Relaxed crystal structures

Lu16Cu15MnO48 (P1), relaxed in r2SCAN+U:
{"group": "P1", "cell": {"a": 10.513, "b": 10.269, "c": 10.514, "alpha": 61.39, "beta": 97.45, "gamma": 118.88}, "sites": [["Lu", "1a", 0.1772, 0.8139, 0.0728], ["Lu", "1a", 0.8222, 0.2021, 0.9115], ["Lu", "1a", 0.5735, 0.7174, 0.1681], ["Lu", "1a", 0.4228, 0.293, 0.819], ["Lu", "1a", 0.6752, 0.8205, 0.5618], ["Lu", "1a", 0.3191, 0.1879, 0.4262], ["Lu", "1a", 0.0748, 0.7211, 0.6682], ["Lu", "1a", 0.9248, 0.2971, 0.3134], ["Lu", "1a", 0.6725, 0.318, 0.5654], ["Lu", "1a", 0.3239, 0.6943, 0.4204], ["Lu", "1a", 0.0654, 0.2203, 0.6642], ["Lu", "1a", 0.9302, 0.794, 0.318], ["Lu", "1a", 0.1763, 0.3223, 0.0674], ["Lu", "1a", 0.822, 0.6944, 0.9166], ["Lu", "1a", 0.573, 0.217, 0.1678], ["Lu", "1a", 0.4224, 0.7995, 0.8166], ["Mn", "1a", 0.003, 0.0098, 0.9908], ["Cu", "1a", 0.235, -0.0001, 0.7517], ["Cu", "1a", 0.4996, 0.005, -0.0049], ["Cu", "1a", 0.2514, 0.009, 0.2437], ["Cu", "1a", 0.4972, 0.0055, 0.493], ["Cu", "1a", 0.7606, 0.0128, 0.2326], ["Cu", "1a", -0.0028, 0.0095, 0.4904], ["Cu", "1a", 0.7456, 0.0047, 0.7418], ["Cu", "1a", 0.4971, 0.5047, 0.4936], ["Cu", "1a", 0.7491, 0.5077, 0.2413], ["Cu", "1a", -0.0017, 0.5073, 0.492], ["Cu", "1a", 0.7481, 0.5091, 0.74], ["Cu", "1a", -0.0005, 0.5085, -0.0086], ["Cu", "1a", 0.2476, 0.505, 0.7439], ["Cu", "1a", 0.4988, 0.5077, -0.0083], ["Cu", "1a", 0.2496, 0.5049, 0.2449], ["O", "1a", 0.3505, 0.9232, 0.8951], ["O", "1a", 0.6527, 0.0952, 0.0914], ["O", "1a", 0.4008, 0.9683, 0.3415], ["O", "1a", 0.5972, 0.0446, 0.6424], ["O", "1a", 0.3531, 0.7299, 0.1954], ["O", "1a", 0.645, 0.2834, 0.7913], ["O", "1a", 0.397, 0.0804, 0.0439], ["O", "1a", 0.6022, 0.9329, 0.9424], ["O", "1a", 0.8193, 0.9433, 0.1186], ["O", "1a", 0.171, 0.0668, 0.8768], ["O", "1a", 0.4429, 0.2778, 0.6001], ["O", "1a", 0.5514, 0.7311, 0.3876], ["O", "1a", 0.852, 0.9199, 0.3863], ["O", "1a", 0.1398, 0.0945, 0.5953], ["O", "1a", 0.8945, 0.9658, 0.8434], ["O", "1a", 0.1032, 0.0496, 0.1422], ["O", "1a", 0.8518, 0.7345, 0.689], ["O", "1a", 0.1445, 0.2805, 0.294], ["O", "1a", 0.8901, 0.0804, 0.5392], ["O", "1a", 0.1036, 0.9361, 0.4435], ["O", "1a", 0.2988, 0.935, 0.6397], ["O", "1a", 0.6996, 0.0745, 0.3408], ["O", "1a", 0.9487, 0.2831, 0.0944], ["O", "1a", 0.0505, 0.7342, 0.8887], ["O", "1a", 0.8488, 0.4196, 0.391], ["O", "1a", 0.1474, 0.5933, 0.5941], ["O", "1a", 0.8984, 0.4718, 0.8409], ["O", "1a", 0.1005, 0.5449, 0.1422], ["O", "1a", 0.8498, 0.2317, 0.6893], ["O", "1a", 0.1466, 0.7825, 0.2955], ["O", "1a", 0.8942, 0.5786, 0.5436], ["O", "1a", 0.1025, 0.4365, 0.4397], ["O", "1a", 0.2951, 0.4277, 0.6423], ["O", "1a", 0.7003, 0.5828, 0.3439], ["O", "1a", 0.9519, 0.7819, 0.0966], ["O", "1a", 0.0452, 0.2339, 0.8887], ["O", "1a", 0.3483, 0.4177, 0.893], ["O", "1a", 0.6494, 0.5957, 0.0917], ["O", "1a", 0.4002, 0.4659, 0.3427], ["O", "1a", 0.5953, 0.5442, 0.644], ["O", "1a", 0.3548, 0.2334, 0.1944], ["O", "1a", 0.643, 0.7799, 0.7915], ["O", "1a", 0.3953, 0.5795, 0.0439], ["O", "1a", 0.6017, 0.4342, 0.9408], ["O", "1a", 0.7988, 0.4332, 0.1387], ["O", "1a", 0.1986, 0.5797, 0.8468], ["O", "1a", 0.4483, 0.7811, 0.5932], ["O", "1a", 0.5492, 0.2307, 0.3912]]}

Lu16Cu15NbO48 (P-1), relaxed in r2SCAN+U:
{"group": "P-1", "cell": {"a": 10.302, "b": 10.552, "c": 10.585, "alpha": 82.82, "beta": 61.39, "gamma": 60.92}, "sites": [["Lu", "2i", 0.1778, 0.681, 0.4212], ["Lu", "2i", 0.1902, 0.1731, 0.9284], ["Lu", "2i", 0.2117, 0.9251, 0.6748], ["Lu", "2i", 0.2136, 0.4209, 0.1791], ["Lu", "2i", 0.2838, 0.5666, 0.8389], ["Lu", "2i", 0.2924, 0.0755, 0.3242], ["Lu", "2i", 0.3, 0.3168, 0.5847], ["Lu", "2i", 0.3195, 0.822, 0.0641], ["Cu", "1a", 0, 0, 0], ["Cu", "1b", 0, 0, 0.5], ["Cu", "1c", 0, 0.5, 0], ["Cu", "1d", 0.5, 0, 0], ["Cu", "1e", 0.5, 0.5, 0], ["Cu", "1f", 0.5, 0, 0.5], ["Cu", "1g", 0, 0.5, 0.5], ["Cu", "2i", 0.0031, 0.7483, 0.7476], ["Cu", "2i", 0.0048, 0.7505, 0.2429], ["Cu", "2i", 0.4942, 0.2598, 0.2601], ["Cu", "2i", 0.496, 0.755, 0.2461], ["Nb", "1h", 0.5, 0.5, 0.5], ["O", "2i", 0.0333, 0.3969, 0.6502], ["O", "2i", 0.0408, 0.9025, 0.1487], ["O", "2i", 0.0673, 0.6051, 0.0551], ["O", "2i", 0.0714, 0.1033, 0.5524], ["O", "2i", 0.0724, 0.2993, 0.3553], ["O", "2i", 0.0801, 0.7949, 0.8493], ["O", "2i", 0.0858, 0.3511, 0.1024], ["O", "2i", 0.0919, 0.8473, 0.5974], ["O", "2i", 0.2209, 0.1459, 0.7057], ["O", "2i", 0.2261, 0.4487, 0.3982], ["O", "2i", 0.227, 0.9452, 0.8929], ["O", "2i", 0.2282, 0.6464, 0.1956], ["O", "2i", 0.2673, 0.5423, 0.6098], ["O", "2i", 0.271, 0.8595, 0.296], ["O", "2i", 0.2755, 0.0501, 0.098], ["O", "2i", 0.2778, 0.3507, 0.8032], ["O", "2i", 0.4114, 0.1488, 0.4049], ["O", "2i", 0.4139, 0.6421, 0.8953], ["O", "2i", 0.4248, 0.3937, 0.9564], ["O", "2i", 0.4263, 0.8964, 0.4509], ["O", "2i", 0.4278, 0.1979, 0.1486], ["O", "2i", 0.4372, 0.677, 0.6182], ["O", "2i", 0.4538, 0.6082, 0.3453], ["O", "2i", 0.4628, 0.0981, 0.8485]]}

Lu16Cu15FeO48 (P1), relaxed in r2SCAN+U:
{"group": "P1", "cell": {"a": 10.552, "b": 10.27, "c": 10.559, "alpha": 61.1, "beta": 98.04, "gamma": 119.13}, "sites": [["Lu", "1a", 0.1772, 0.8139, 0.0728], ["Lu", "1a", 0.8157, 0.1942, 0.919], ["Lu", "1a", 0.569, 0.7151, 0.1724], ["Lu", "1a", 0.4194, 0.2913, 0.8208], ["Lu", "1a", 0.6704, 0.8186, 0.5661], ["Lu", "1a", 0.3149, 0.1857, 0.4281], ["Lu", "1a", 0.07, 0.7188, 0.6707], ["Lu", "1a", 0.9202, 0.2963, 0.3155], ["Lu", "1a", 0.6695, 0.3176, 0.568], ["Lu", "1a", 0.3186, 0.6917, 0.4234], ["Lu", "1a", 0.0633, 0.2182, 0.6634], ["Lu", "1a", 0.9234, 0.7964, 0.3198], ["Lu", "1a", 0.1739, 0.3226, 0.0705], ["Lu", "1a", 0.8169, 0.691, 0.9186], ["Lu", "1a", 0.5679, 0.2146, 0.1717], ["Lu", "1a", 0.4195, 0.7977, 0.8186], ["Fe", "1a", 0.008, 0.0114, 0.9876], ["Cu", "1a", 0.2365, 0.0009, 0.7513], ["Cu", "1a", 0.4963, 0.0034, -0.0022], ["Cu", "1a", 0.2462, 0.0063, 0.2463], ["Cu", "1a", 0.4929, 0.0039, 0.4959], ["Cu", "1a", 0.7493, 0.0078, 0.2408], ["Cu", "1a", -0.0072, 0.008, 0.4926], ["Cu", "1a", 0.7427, 0.0043, 0.744], ["Cu", "1a", 0.4928, 0.5028, 0.4968], ["Cu", "1a", 0.7441, 0.5055, 0.2443], ["Cu", "1a", -0.0059, 0.5069, 0.4937], ["Cu", "1a", 0.7442, 0.506, 0.7433], ["Cu", "1a", -0.0047, 0.5061, -0.0064], ["Cu", "1a", 0.2441, 0.5041, 0.7459], ["Cu", "1a", 0.4949, 0.506, -0.0056], ["Cu", "1a", 0.2453, 0.5031, 0.2479], ["O", "1a", 0.3483, 0.9192, 0.8979], ["O", "1a", 0.6477, 0.0956, 0.0947], ["O", "1a", 0.3956, 0.9662, 0.3443], ["O", "1a", 0.5936, 0.0435, 0.6455], ["O", "1a", 0.3487, 0.7286, 0.1983], ["O", "1a", 0.6414, 0.2801, 0.7945], ["O", "1a", 0.3929, 0.0776, 0.0465], ["O", "1a", 0.5993, 0.932, 0.9455], ["O", "1a", 0.8027, 0.9359, 0.135], ["O", "1a", 0.1793, 0.0717, 0.8671], ["O", "1a", 0.4403, 0.2763, 0.602], ["O", "1a", 0.5452, 0.729, 0.3923], ["O", "1a", 0.8443, 0.9163, 0.3926], ["O", "1a", 0.1374, 0.0933, 0.5956], ["O", "1a", 0.8919, 0.9654, 0.8446], ["O", "1a", 0.0983, 0.048, 0.144], ["O", "1a", 0.8472, 0.7317, 0.693], ["O", "1a", 0.1408, 0.2787, 0.2961], ["O", "1a", 0.8881, 0.0801, 0.5418], ["O", "1a", 0.0974, 0.9339, 0.4452], ["O", "1a", 0.2948, 0.9317, 0.6419], ["O", "1a", 0.6944, 0.0763, 0.3451], ["O", "1a", 0.9453, 0.2807, 0.0959], ["O", "1a", 0.046, 0.7321, 0.8919], ["O", "1a", 0.8438, 0.4172, 0.3938], ["O", "1a", 0.1435, 0.5928, 0.5962], ["O", "1a", 0.8947, 0.4683, 0.8434], ["O", "1a", 0.0964, 0.5429, 0.1444], ["O", "1a", 0.8472, 0.2309, 0.6934], ["O", "1a", 0.1414, 0.7804, 0.2959], ["O", "1a", 0.8907, 0.578, 0.5449], ["O", "1a", 0.0975, 0.4358, 0.4416], ["O", "1a", 0.2914, 0.4285, 0.6435], ["O", "1a", 0.6957, 0.5798, 0.3466], ["O", "1a", 0.951, 0.7871, 0.0945], ["O", "1a", 0.0413, 0.2277, 0.8932], ["O", "1a", 0.3434, 0.4143, 0.8961], ["O", "1a", 0.6469, 0.5966, 0.0935], ["O", "1a", 0.3954, 0.4637, 0.3461], ["O", "1a", 0.5919, 0.5423, 0.6467], ["O", "1a", 0.3496, 0.2314, 0.1971], ["O", "1a", 0.64, 0.7786, 0.7941], ["O", "1a", 0.3916, 0.5772, 0.0461], ["O", "1a", 0.5975, 0.433, 0.9441], ["O", "1a", 0.7952, 0.4339, 0.1407], ["O", "1a", 0.1944, 0.5763, 0.8496], ["O", "1a", 0.4441, 0.7791, 0.5965], ["O", "1a", 0.5444, 0.2296, 0.3941]]}

Lu16Cu15NiO48 (P-1), relaxed in r2SCAN+U:
{"group": "P-1", "cell": {"a": 10.264, "b": 10.522, "c": 10.524, "alpha": 81.85, "beta": 61.12, "gamma": 61.19}, "sites": [["Lu", "2i", 0.1868, 0.9273, 0.1762], ["Lu", "2i", 0.1878, 0.4264, 0.6767], ["Lu", "2i", 0.2102, 0.1774, 0.4272], ["Lu", "2i", 0.2108, 0.6761, 0.9256], ["Lu", "2i", 0.2889, 0.8224, 0.5699], ["Lu", "2i", 0.2901, 0.3238, 0.0739], ["Lu", "2i", 0.3104, 0.5767, 0.3244], ["Lu", "2i", 0.3139, 0.071, 0.8227], ["Cu", "1a", 0, 0, 0], ["Cu", "1b", 0, 0, 0.5], ["Cu", "1c", 0, 0.5, 0], ["Cu", "1d", 0.5, 0, 0], ["Cu", "1e", 0.5, 0.5, 0], ["Cu", "1f", 0.5, 0, 0.5], ["Cu", "1g", 0, 0.5, 0.5], ["Cu", "2i", 0.0004, 0.2496, 0.7506], ["Cu", "2i", 0.0003, 0.7496, 0.7495], ["Cu", "2i", 0.4972, 0.2549, 0.2564], ["Cu", "2i", 0.4988, 0.2494, 0.7514], ["Ni", "1h", 0.5, 0.5, 0.5], ["O", "2i", 0.0383, 0.6509, 0.4002], ["O", "2i", 0.0385, 0.1512, 0.9019], ["O", "2i", 0.0723, 0.0506, 0.6033], ["O", "2i", 0.0732, 0.5506, 0.1027], ["O", "2i", 0.0742, 0.3526, 0.2999], ["O", "2i", 0.0741, 0.8523, 0.7993], ["O", "2i", 0.0894, 0.0999, 0.3498], ["O", "2i", 0.0892, 0.5995, 0.8497], ["O", "2i", 0.225, 0.397, 0.4499], ["O", "2i", 0.2247, 0.7003, 0.1467], ["O", "2i", 0.2259, 0.1985, 0.6472], ["O", "2i", 0.2255, 0.8961, 0.9483], ["O", "2i", 0.2726, 0.6038, 0.55], ["O", "2i", 0.2739, 0.2995, 0.8544], ["O", "2i", 0.2751, 0.1023, 0.0506], ["O", "2i", 0.2753, 0.8018, 0.3519], ["O", "2i", 0.411, 0.4015, 0.1523], ["O", "2i", 0.411, 0.8977, 0.648], ["O", "2i", 0.4267, 0.4494, 0.8979], ["O", "2i", 0.4278, 0.9511, 0.3954], ["O", "2i", 0.4299, 0.1494, 0.201], ["O", "2i", 0.4313, 0.6375, 0.6903], ["O", "2i", 0.46, 0.3491, 0.602], ["O", "2i", 0.4615, 0.8495, 0.0981]]}

Lu16Cu15MoO48 (P-1), relaxed in r2SCAN+U:
{"group": "P-1", "cell": {"a": 10.284, "b": 10.558, "c": 10.586, "alpha": 83.08, "beta": 61.37, "gamma": 60.99}, "sites": [["Lu", "2i", 0.1739, 0.6831, 0.4203], ["Lu", "2i", 0.1885, 0.1739, 0.9299], ["Lu", "2i", 0.2086, 0.9275, 0.6755], ["Lu", "2i", 0.2123, 0.4205, 0.1789], ["Lu", "2i", 0.281, 0.5675, 0.8417], ["Lu", "2i", 0.2917, 0.0751, 0.3242], ["Lu", "2i", 0.2978, 0.3162, 0.5855], ["Lu", "2i", 0.3196, 0.8221, 0.064], ["Cu", "1a", 0, 0, 0], ["Cu", "1b", 0, 0, 0.5], ["Cu", "1c", 0, 0.5, 0], ["Cu", "1d", 0.5, 0, 0], ["Cu", "1e", 0.5, 0.5, 0], ["Cu", "1f", 0.5, 0, 0.5], ["Cu", "1g", 0, 0.5, 0.5], ["Cu", "2i", 0.002, 0.7505, 0.7471], ["Cu", "2i", 0.0061, 0.7496, 0.2404], ["Cu", "2i", 0.4929, 0.2599, 0.2604], ["Cu", "2i", 0.4964, 0.754, 0.2477], ["Mo", "1h", 0.5, 0.5, 0.5], ["O", "2i", 0.0319, 0.3965, 0.6505], ["O", "2i", 0.0419, 0.9026, 0.1478], ["O", "2i", 0.0677, 0.6066, 0.0562], ["O", "2i", 0.0714, 0.2997, 0.3577], ["O", "2i", 0.0719, 0.1035, 0.5533], ["O", "2i", 0.0828, 0.3515, 0.1056], ["O", "2i", 0.0831, 0.7945, 0.8481], ["O", "2i", 0.0929, 0.8471, 0.5964], ["O", "2i", 0.2211, 0.1466, 0.7063], ["O", "2i", 0.2279, 0.4492, 0.4], ["O", "2i", 0.228, 0.9453, 0.8919], ["O", "2i", 0.2298, 0.6462, 0.1941], ["O", "2i", 0.2717, 0.8585, 0.2963], ["O", "2i", 0.2752, 0.0497, 0.0988], ["O", "2i", 0.2748, 0.5403, 0.6091], ["O", "2i", 0.2773, 0.3528, 0.8024], ["O", "2i", 0.4124, 0.1483, 0.4042], ["O", "2i", 0.4163, 0.6413, 0.8929], ["O", "2i", 0.4256, 0.3932, 0.9551], ["O", "2i", 0.4265, 0.8956, 0.4514], ["O", "2i", 0.4276, 0.1969, 0.1478], ["O", "2i", 0.4411, 0.672, 0.6105], ["O", "2i", 0.4526, 0.6066, 0.351], ["O", "2i", 0.4617, 0.1001, 0.849]]}

Lu16Cu15VO48 (P1), relaxed in r2SCAN+U:
{"group": "P1", "cell": {"a": 10.571, "b": 10.272, "c": 10.573, "alpha": 61.18, "beta": 97.82, "gamma": 119.17}, "sites": [["Lu", "1a", 0.1772, 0.8139, 0.0728], ["Lu", "1a", 0.813, 0.2063, 0.913], ["Lu", "1a", 0.5679, 0.7261, 0.1666], ["Lu", "1a", 0.4269, 0.3121, 0.813], ["Lu", "1a", 0.6693, 0.8312, 0.5589], ["Lu", "1a", 0.3143, 0.1971, 0.4219], ["Lu", "1a", 0.0701, 0.7295, 0.6625], ["Lu", "1a", 0.9169, 0.3089, 0.3061], ["Lu", "1a", 0.6696, 0.331, 0.5599], ["Lu", "1a", 0.3181, 0.7036, 0.4184], ["Lu", "1a", 0.0599, 0.2404, 0.6434], ["Lu", "1a", 0.9211, 0.8113, 0.3114], ["Lu", "1a", 0.1745, 0.3383, 0.0645], ["Lu", "1a", 0.8139, 0.6998, 0.9112], ["Lu", "1a", 0.5662, 0.227, 0.165], ["Lu", "1a", 0.419, 0.8078, 0.8124], ["V", "1a", 0.0243, 0.0304, 0.9692], ["Cu", "1a", 0.2382, 0.0121, 0.7438], ["Cu", "1a", 0.4948, 0.016, -0.0103], ["Cu", "1a", 0.245, 0.0184, 0.2391], ["Cu", "1a", 0.4919, 0.0155, 0.4896], ["Cu", "1a", 0.7466, 0.0193, 0.2342], ["Cu", "1a", -0.0075, 0.0207, 0.4869], ["Cu", "1a", 0.7431, 0.0167, 0.7375], ["Cu", "1a", 0.4917, 0.5139, 0.491], ["Cu", "1a", 0.7417, 0.517, 0.2371], ["Cu", "1a", -0.0066, 0.5242, 0.4819], ["Cu", "1a", 0.7465, 0.5208, 0.7332], ["Cu", "1a", -0.0051, 0.5186, -0.0146], ["Cu", "1a", 0.2433, 0.515, 0.7397], ["Cu", "1a", 0.4938, 0.5173, -0.0111], ["Cu", "1a", 0.2446, 0.512, 0.2444], ["O", "1a", 0.3458, 0.9287, 0.8926], ["O", "1a", 0.6443, 0.1065, 0.0881], ["O", "1a", 0.393, 0.9773, 0.3379], ["O", "1a", 0.5945, 0.0557, 0.6392], ["O", "1a", 0.3473, 0.739, 0.1938], ["O", "1a", 0.6424, 0.2937, 0.7864], ["O", "1a", 0.392, 0.0913, 0.0368], ["O", "1a", 0.598, 0.944, 0.9389], ["O", "1a", 0.7994, 0.9466, 0.1303], ["O", "1a", 0.1757, 0.0808, 0.8724], ["O", "1a", 0.4395, 0.2866, 0.5978], ["O", "1a", 0.5436, 0.7403, 0.3866], ["O", "1a", 0.8444, 0.9315, 0.3851], ["O", "1a", 0.1363, 0.1046, 0.593], ["O", "1a", 0.8944, 0.9786, 0.8394], ["O", "1a", 0.1004, 0.0642, 0.1307], ["O", "1a", 0.848, 0.7461, 0.6856], ["O", "1a", 0.1401, 0.288, 0.2912], ["O", "1a", 0.8876, 0.0948, 0.5329], ["O", "1a", 0.0969, 0.9475, 0.4383], ["O", "1a", 0.2954, 0.9432, 0.6335], ["O", "1a", 0.6919, 0.0885, 0.338], ["O", "1a", 0.9439, 0.2921, 0.0874], ["O", "1a", 0.0447, 0.7459, 0.888], ["O", "1a", 0.8422, 0.4303, 0.3843], ["O", "1a", 0.1408, 0.6013, 0.5904], ["O", "1a", 0.8946, 0.4819, 0.8351], ["O", "1a", 0.0962, 0.5502, 0.1374], ["O", "1a", 0.848, 0.2432, 0.6869], ["O", "1a", 0.1389, 0.7927, 0.2882], ["O", "1a", 0.8892, 0.5934, 0.5362], ["O", "1a", 0.0978, 0.4525, 0.4286], ["O", "1a", 0.288, 0.4337, 0.6394], ["O", "1a", 0.6949, 0.5922, 0.3401], ["O", "1a", 0.953, 0.8074, 0.0875], ["O", "1a", 0.0344, 0.2322, 0.8899], ["O", "1a", 0.3424, 0.4254, 0.8904], ["O", "1a", 0.647, 0.6105, 0.0863], ["O", "1a", 0.3953, 0.474, 0.3411], ["O", "1a", 0.5935, 0.5571, 0.6381], ["O", "1a", 0.3497, 0.2434, 0.191], ["O", "1a", 0.6397, 0.7911, 0.7872], ["O", "1a", 0.3897, 0.5887, 0.0406], ["O", "1a", 0.5976, 0.4458, 0.9363], ["O", "1a", 0.7937, 0.4465, 0.1321], ["O", "1a", 0.1935, 0.5887, 0.8439], ["O", "1a", 0.4433, 0.7903, 0.5902], ["O", "1a", 0.5429, 0.2409, 0.3883]]}

Lu16Cu15CoO48 (P-1), relaxed in r2SCAN+U:
{"group": "P-1", "cell": {"a": 10.268, "b": 10.534, "c": 10.54, "alpha": 81.62, "beta": 61.1, "gamma": 61.02}, "sites": [["Lu", "2i", 0.1869, 0.1764, 0.9272], ["Lu", "2i", 0.187, 0.677, 0.4262], ["Lu", "2i", 0.2098, 0.427, 0.1775], ["Lu", "2i", 0.2107, 0.9258, 0.6765], ["Lu", "2i", 0.289, 0.5707, 0.8235], ["Lu", "2i", 0.2904, 0.0734, 0.3234], ["Lu", "2i", 0.3111, 0.3233, 0.5757], ["Lu", "2i", 0.3141, 0.8228, 0.0714], ["Cu", "1a", 0, 0, 0], ["Cu", "1b", 0, 0, 0.5], ["Cu", "1c", 0, 0.5, 0], ["Cu", "1d", 0.5, 0, 0], ["Cu", "1e", 0.5, 0.5, 0], ["Cu", "1f", 0.5, 0, 0.5], ["Cu", "1g", 0, 0.5, 0.5], ["Cu", "2i", 0.0003, 0.7498, 0.7497], ["Cu", "2i", 0.0004, 0.7506, 0.2495], ["Cu", "2i", 0.4979, 0.2547, 0.2535], ["Cu", "2i", 0.4988, 0.751, 0.2494], ["Co", "1h", 0.5, 0.5, 0.5], ["O", "2i", 0.0382, 0.4003, 0.6508], ["O", "2i", 0.0386, 0.9019, 0.1512], ["O", "2i", 0.072, 0.6032, 0.0508], ["O", "2i", 0.0729, 0.1027, 0.5505], ["O", "2i", 0.0736, 0.2998, 0.3526], ["O", "2i", 0.074, 0.7994, 0.8522], ["O", "2i", 0.0899, 0.3494, 0.0996], ["O", "2i", 0.0904, 0.8489, 0.599], ["O", "2i", 0.2249, 0.1468, 0.7004], ["O", "2i", 0.225, 0.4499, 0.3973], ["O", "2i", 0.2254, 0.9488, 0.8965], ["O", "2i", 0.2257, 0.6474, 0.1989], ["O", "2i", 0.2738, 0.854, 0.2996], ["O", "2i", 0.275, 0.0504, 0.1022], ["O", "2i", 0.2753, 0.3523, 0.801], ["O", "2i", 0.2746, 0.5488, 0.6035], ["O", "2i", 0.4103, 0.649, 0.8988], ["O", "2i", 0.4105, 0.1517, 0.4013], ["O", "2i", 0.427, 0.3962, 0.9515], ["O", "2i", 0.4269, 0.8977, 0.4497], ["O", "2i", 0.429, 0.2007, 0.149], ["O", "2i", 0.4309, 0.6925, 0.6403], ["O", "2i", 0.4604, 0.6009, 0.3483], ["O", "2i", 0.4615, 0.0984, 0.8493]]}

Lu16Cu15CrO48 (P1), relaxed in r2SCAN+U:
{"group": "P1", "cell": {"a": 10.523, "b": 10.267, "c": 10.537, "alpha": 61.27, "beta": 97.6, "gamma": 118.97}, "sites": [["Lu", "1a", 0.1772, 0.8139, 0.0728], ["Lu", "1a", 0.8186, 0.1991, 0.914], ["Lu", "1a", 0.5723, 0.7158, 0.1701], ["Lu", "1a", 0.4199, 0.2899, 0.8204], ["Lu", "1a", 0.6732, 0.8188, 0.5633], ["Lu", "1a", 0.3177, 0.1859, 0.428], ["Lu", "1a", 0.0729, 0.7188, 0.67], ["Lu", "1a", 0.9231, 0.2959, 0.3149], ["Lu", "1a", 0.6709, 0.3161, 0.567], ["Lu", "1a", 0.3219, 0.6922, 0.4221], ["Lu", "1a", 0.0647, 0.2172, 0.6649], ["Lu", "1a", 0.9277, 0.7928, 0.3208], ["Lu", "1a", 0.1762, 0.3223, 0.0702], ["Lu", "1a", 0.8193, 0.6917, 0.9168], ["Lu", "1a", 0.5712, 0.2148, 0.1698], ["Lu", "1a", 0.421, 0.7977, 0.8181], ["Cr", "1a", 0.0019, 0.0089, 0.9927], ["Cu", "1a", 0.234, -0.0017, 0.7531], ["Cu", "1a", 0.498, 0.0028, -0.003], ["Cu", "1a", 0.2497, 0.0079, 0.2452], ["Cu", "1a", 0.4955, 0.0035, 0.4947], ["Cu", "1a", 0.7578, 0.0106, 0.235], ["Cu", "1a", -0.0045, 0.0077, 0.4916], ["Cu", "1a", 0.7441, 0.0021, 0.7436], ["Cu", "1a", 0.4954, 0.5029, 0.4952], ["Cu", "1a", 0.7474, 0.5059, 0.243], ["Cu", "1a", -0.0035, 0.5054, 0.4937], ["Cu", "1a", 0.7459, 0.5067, 0.7415], ["Cu", "1a", -0.0023, 0.5066, -0.0071], ["Cu", "1a", 0.2461, 0.5034, 0.7452], ["Cu", "1a", 0.4972, 0.5058, -0.0068], ["Cu", "1a", 0.248, 0.5035, 0.2469], ["O", "1a", 0.3496, 0.9209, 0.8966], ["O", "1a", 0.6507, 0.0938, 0.0934], ["O", "1a", 0.3986, 0.9663, 0.3435], ["O", "1a", 0.5959, 0.0427, 0.644], ["O", "1a", 0.3515, 0.7288, 0.197], ["O", "1a", 0.6431, 0.2807, 0.7929], ["O", "1a", 0.3952, 0.0779, 0.046], ["O", "1a", 0.6008, 0.9311, 0.9442], ["O", "1a", 0.8152, 0.9404, 0.123], ["O", "1a", 0.1737, 0.0684, 0.8739], ["O", "1a", 0.4417, 0.2761, 0.6011], ["O", "1a", 0.5493, 0.7294, 0.3896], ["O", "1a", 0.8495, 0.9177, 0.3885], ["O", "1a", 0.1383, 0.0921, 0.5961], ["O", "1a", 0.8928, 0.9635, 0.8442], ["O", "1a", 0.1017, 0.0485, 0.1439], ["O", "1a", 0.8496, 0.7323, 0.6905], ["O", "1a", 0.1432, 0.2789, 0.2957], ["O", "1a", 0.889, 0.079, 0.5403], ["O", "1a", 0.1013, 0.9335, 0.4453], ["O", "1a", 0.2968, 0.9325, 0.6421], ["O", "1a", 0.6981, 0.0737, 0.3422], ["O", "1a", 0.9479, 0.2811, 0.0952], ["O", "1a", 0.0481, 0.7325, 0.8908], ["O", "1a", 0.8468, 0.4171, 0.393], ["O", "1a", 0.1459, 0.5924, 0.5952], ["O", "1a", 0.8963, 0.4697, 0.8428], ["O", "1a", 0.0993, 0.5435, 0.1434], ["O", "1a", 0.8491, 0.229, 0.6923], ["O", "1a", 0.1436, 0.7815, 0.2953], ["O", "1a", 0.8923, 0.5761, 0.5455], ["O", "1a", 0.1008, 0.4351, 0.4411], ["O", "1a", 0.2937, 0.4273, 0.6429], ["O", "1a", 0.6986, 0.5807, 0.3455], ["O", "1a", 0.9523, 0.7836, 0.098], ["O", "1a", 0.0412, 0.2293, 0.8884], ["O", "1a", 0.3455, 0.4142, 0.8951], ["O", "1a", 0.6489, 0.5954, 0.0927], ["O", "1a", 0.3986, 0.4642, 0.3445], ["O", "1a", 0.5933, 0.542, 0.6456], ["O", "1a", 0.3534, 0.2326, 0.1961], ["O", "1a", 0.6409, 0.777, 0.793], ["O", "1a", 0.3935, 0.577, 0.0456], ["O", "1a", 0.6001, 0.4327, 0.9425], ["O", "1a", 0.7974, 0.4322, 0.1401], ["O", "1a", 0.1967, 0.5768, 0.8488], ["O", "1a", 0.4464, 0.7789, 0.5949], ["O", "1a", 0.5475, 0.2291, 0.3929]]}
